Relaxed structures from a DFT study of F on O's site in amorphous In-Ga-Zn oxide (In:Ga:Zn = 10:1:1)

They can include metastable forms and reference structures, such as a clean host or a free molecule. Learned potentials proposed many of the starting structures, and made any amorphous part.

A periodic cell (FGa6In60O104Zn6, charge +1), relaxed in r2SCAN:
177
Lattice="13.4252 0 0 0 13.4252 0 0 0 13.4252" pbc="T T T"
O 6.307 10.329 0.011
O 5.813 0.299 0.227
In 10.409 3.268 0.22
O 11.468 12.418 0.169
O 12.375 3.928 0.321
In 0.414 2.395 0.551
O 1.861 0.407 0.699
In 9.033 6.056 0.743
O 0.789 6.283 0.679
O 9.887 1.373 0.838
O 3.194 9.28 0.888
In 2.633 7.185 1.03
O 11.005 6.855 1.133
In 3.923 13.227 1.152
In 6.16 2.244 1.271
O 0.969 11.051 1.45
In 7.234 12.681 1.475
O 3.816 5.495 1.618
O 4.151 1.94 1.68
In 5.825 5.941 1.713
In 12.37 10.577 1.698
O 9.397 4.251 1.792
In 12.815 5.265 1.844
O 10.431 9.694 1.755
In 2.997 3.61 1.875
In 5.456 9.864 1.935
In 11.092 0.186 2.005
O 12.948 1.31 2.137
O 0.985 3.7 2.259
O 5.421 11.994 2.337
O 6.231 3.997 2.549
O 7.197 1.1 2.615
O 7.863 6.331 2.631
O 5.523 7.776 2.641
O 9.003 12.433 2.6
In 0.91 13.097 2.597
In 2.283 10.034 2.786
O 7.383 9.727 2.874
O 2.823 12.209 2.851
O 2.235 7.778 3.007
In 11.102 7.896 2.962
O 12.342 12.245 2.986
O 12.742 9.128 3.201
In 8.161 4.312 3.416
Ga 7.467 7.968 3.424
In 9.267 10.483 3.361
O 12.579 6.441 3.536
O 11.882 3.808 3.733
O 4.249 9.883 3.746
O 1.712 1.178 3.894
In 0.185 2.588 3.944
In 8.546 0.638 4.037
O 10.607 0.872 4.055
O 9.387 8.324 4.09
Zn 5.247 4.094 4.263
In 3.896 7.829 4.348
O 3.491 3.387 4.361
In 0.56 7.925 4.44
In 4.215 12.039 4.388
Zn 10.762 2.701 4.817
O 1.66 9.68 4.752
O 4.681 0.674 4.945
O 8.76 2.812 4.851
O 4.486 5.824 4.909
Ga 3.125 1.652 4.976
O 10.262 11.294 4.984
In 11.706 12.788 5.115
O 0.801 4.218 5.174
O 6.945 7.717 5.187
O 6.889 4.637 5.259
In 12.436 5.249 5.306
O 0.241 12.385 5.353
In 2.604 5.01 5.618
O 2.2 7.101 5.69
O 7.997 13.258 5.833
O 12.597 1.451 5.874
O 5.493 11.529 5.937
O 12.948 7.124 6.117
O 2.812 12.229 6.234
In 8.79 8.044 6.25
In 6.088 9.584 6.297
O 8.088 9.931 6.286
In 1.21 10.814 6.348
Ga 7.802 3.438 6.375
In 5.891 6.285 6.441
O 4.577 8.153 6.406
In 6.075 0.268 6.465
O 11.137 4.021 6.465
O 2.23 1.8 6.603
O 10.384 6.888 6.577
In 9.093 11.637 6.691
In 0.866 0.262 6.879
F 12.858 9.596 6.909
O 6.725 2.195 7.189
Ga 11.809 7.965 7.33
O 10.931 12.413 7.468
In 12.18 2.574 7.6
O 8.576 4.528 7.611
In 2.737 7.845 7.582
O 2.721 5.088 7.731
O 7.136 7.433 7.84
In 3.979 11.383 7.76
O 0.142 4.073 7.986
In 10.466 5.377 8.021
O 2.374 9.874 7.969
O 10.613 9.276 8.131
O 0.394 11.94 8.083
O 5.704 4.919 8.191
In 1.941 3.023 8.309
Zn 11.978 10.961 8.27
O 5.32 13.012 8.265
O 5.679 10.15 8.36
O 8.406 11.944 8.669
O 0.312 1.484 8.773
O 12.191 6.891 8.813
O 10.788 1.699 8.934
O 3.803 2.393 8.927
In 5.912 2.869 9.03
In 7.585 5.716 9.089
In 0.527 5.654 9.155
O 4.143 7.333 9.195
Zn 6.59 11.764 9.198
In 9.895 13.229 9.203
O 1.47 7.51 9.374
In 3.971 5.232 9.461
O 9.446 6.597 9.633
In 5.99 8.452 9.558
O 3.15 12.037 9.614
O 11.013 4.248 9.695
In 4.047 0.462 9.803
In 1.338 11.058 9.764
In 9.761 8.754 9.973
O 12.715 10.23 10.004
O 7.647 3.788 10.151
O 5.864 1.291 10.347
In 9.527 2.861 10.339
O 2.066 4.457 10.337
In 12.444 1.375 10.481
In 13.178 8.229 10.61
O 7.749 9.076 10.635
O 6.458 6.515 10.696
O 11.366 12.944 10.725
O 8.783 0.84 10.779
In 3.085 8.079 10.901
O 4.795 4.017 10.966
In 11.012 5.798 11.103
O 4.728 9.332 11.137
O 6.334 11.839 11.137
O 13.195 6.044 11.167
O 11.198 7.876 11.342
O 1.545 9.409 11.321
O 3.002 1.086 11.477
Zn 3.185 3.005 11.539
O 10.012 10.288 11.657
O 0.863 12.015 11.748
O 10.911 2.199 11.793
In 12.081 11.288 11.849
In 6.939 0.584 11.891
In 6.603 4.399 11.914
Zn 7.427 7.456 12.011
O 0.233 1.434 12.11
In 7.984 10.674 12.102
Ga 5.037 10.864 12.128
Ga 1.62 0.213 12.282
In 1.337 5.278 12.342
O 9.672 4.88 12.418
O 2.929 6.688 12.374
In 10.102 0.233 12.489
O 7.117 2.643 12.903
O 3.631 11.765 12.911
O 8.299 12.589 12.999
O 12.557 9.691 13.142
In 1.892 10.546 13.072
O 2.158 3.515 13.176
In 10.665 8.705 13.247
O 8.711 7.959 13.251
O 6.915 5.826 13.385

A periodic cell (FGa6In60O104Zn6, charge +1), relaxed in HSE06:
177
Lattice="13.4252 0 0 0 13.4252 0 0 0 13.4252" pbc="T T T"
O 5.82 0.329 0.248
O 11.442 12.446 0.177
In 10.374 3.273 0.254
O 12.315 3.989 0.337
In 0.351 2.495 0.464
O 0.848 6.366 0.557
O 1.953 0.383 0.677
In 9.029 6.044 0.734
O 9.904 1.375 0.878
O 3.239 9.293 0.894
In 2.687 7.231 1
O 11.018 6.859 1.141
In 3.959 13.201 1.133
In 6.181 2.268 1.3
O 1.007 11.025 1.446
In 3.023 3.656 1.496
O 3.859 5.518 1.5
In 7.242 12.714 1.498
O 4.163 2.008 1.647
In 12.815 5.464 1.677
In 12.412 10.556 1.734
O 9.355 4.253 1.79
In 5.863 5.911 1.752
O 10.455 9.695 1.77
In 5.469 9.831 1.888
In 11.204 0.226 1.973
O 13.042 1.35 2.056
O 1.064 3.8 2.089
O 5.442 11.953 2.263
O 7.201 1.118 2.639
O 6.234 3.991 2.623
O 7.891 6.322 2.645
O 5.545 7.755 2.626
O 8.97 12.43 2.62
In 1 13.158 2.561
O 7.393 9.705 2.829
In 2.31 10.053 2.804
O 2.869 12.231 2.85
O 2.256 7.779 2.993
In 11.086 7.889 2.983
O 12.45 12.271 2.964
O 12.73 9.082 3.19
In 9.255 10.489 3.318
Ga 7.472 7.964 3.409
In 8.19 4.306 3.464
O 12.568 6.397 3.489
O 4.265 9.858 3.706
In 0.328 2.741 3.754
O 11.925 3.687 3.842
O 1.714 1.243 3.924
In 8.604 0.667 4.015
O 10.664 0.815 3.983
O 9.384 8.343 4.083
Zn 5.25 3.999 4.346
In 3.922 7.824 4.328
In 0.574 7.914 4.424
In 4.315 11.992 4.364
O 1.553 9.723 4.711
O 8.841 2.818 4.88
O 4.526 5.837 4.864
O 4.628 0.607 5.013
Zn 10.894 2.551 4.992
O 3.633 3.288 4.961
O 10.229 11.271 4.977
In 11.684 12.723 5.048
O 0.888 4.281 5.083
Ga 3.054 1.545 5.179
O 6.965 7.761 5.181
O 6.941 4.635 5.282
In 12.476 5.205 5.28
O 0.2 12.487 5.479
In 2.666 5.043 5.655
O 2.233 7.133 5.694
O 5.824 11.575 5.715
O 8.095 13.374 5.848
O 12.931 7.108 6.053
O 3.027 11.897 6.101
O 12.201 1.409 6.197
In 8.793 8.066 6.227
In 6.112 9.637 6.258
In 1.223 10.88 6.332
In 6.121 0.236 6.433
Ga 7.837 3.415 6.393
In 5.921 6.293 6.405
O 4.608 8.191 6.371
O 11.156 4.138 6.527
O 8.117 9.91 6.502
O 10.375 6.949 6.588
In 9.062 11.685 6.683
O 2.06 1.529 6.761
F 12.867 9.593 6.886
In 0.404 0.33 7.121
O 6.729 2.184 7.194
Ga 11.84 7.965 7.306
In 2.765 7.9 7.558
O 10.881 12.336 7.567
O 8.582 4.504 7.651
O 2.684 5.095 7.747
In 12.013 2.737 7.826
O 7.127 7.387 7.84
In 3.943 11.316 7.822
O 0.171 4.068 7.949
In 10.429 5.452 8.027
O 2.309 9.872 8.006
O 0.371 11.906 8.137
In 1.923 3 8.238
O 5.699 4.907 8.165
O 10.684 9.237 8.22
O 5.257 12.978 8.196
O 5.656 10.15 8.322
Zn 11.945 10.893 8.316
O 8.316 12.057 8.627
O 12.226 6.878 8.777
O 0.159 1.557 8.918
O 3.759 2.412 8.936
O 10.666 1.687 9.037
In 5.897 2.862 9.012
In 0.572 5.667 9.085
In 7.567 5.692 9.093
O 4.149 7.345 9.151
Zn 6.54 11.784 9.189
In 9.842 13.214 9.243
In 3.984 5.254 9.41
O 1.48 7.522 9.365
In 6.012 8.442 9.509
O 3.116 12.028 9.618
In 4.009 0.453 9.733
O 11.002 4.226 9.658
O 9.443 6.574 9.654
In 1.317 11.04 9.806
In 9.766 8.719 10.005
O 12.72 10.219 10.072
O 7.619 3.781 10.173
O 5.827 1.259 10.303
O 2.087 4.516 10.298
In 9.478 2.866 10.391
In 12.349 1.339 10.584
In 13.169 8.208 10.566
O 7.75 9.062 10.62
O 6.461 6.511 10.692
In 3.089 8.106 10.847
O 11.293 12.922 10.782
O 8.738 0.836 10.864
O 4.794 4.029 10.905
O 4.724 9.344 11.042
In 11.032 5.77 11.09
O 13.202 6.03 11.108
O 6.333 11.83 11.137
Zn 3.152 2.99 11.345
O 1.551 9.4 11.346
O 2.943 1.077 11.389
O 11.213 7.846 11.357
O 9.988 10.261 11.682
O 10.861 2.208 11.844
O 0.86 12.009 11.774
In 6.88 0.593 11.886
In 6.554 4.425 11.907
In 12.068 11.289 11.887
Zn 7.395 7.478 12.027
In 7.968 10.669 12.093
Ga 5.044 10.822 12.094
O 0.192 1.386 12.161
In 1.415 5.369 12.225
Ga 1.621 0.211 12.284
O 3.001 6.737 12.335
O 9.7 4.877 12.418
In 10.03 0.22 12.539
O 7.044 2.672 12.901
O 3.663 11.74 12.887
O 2.107 3.532 12.995
O 8.251 12.56 13.028
In 1.924 10.55 13.075
O 8.738 7.918 13.244
O 12.518 9.714 13.184
In 10.658 8.715 13.253
O 6.908 5.816 13.396
O 6.295 10.192 13.363
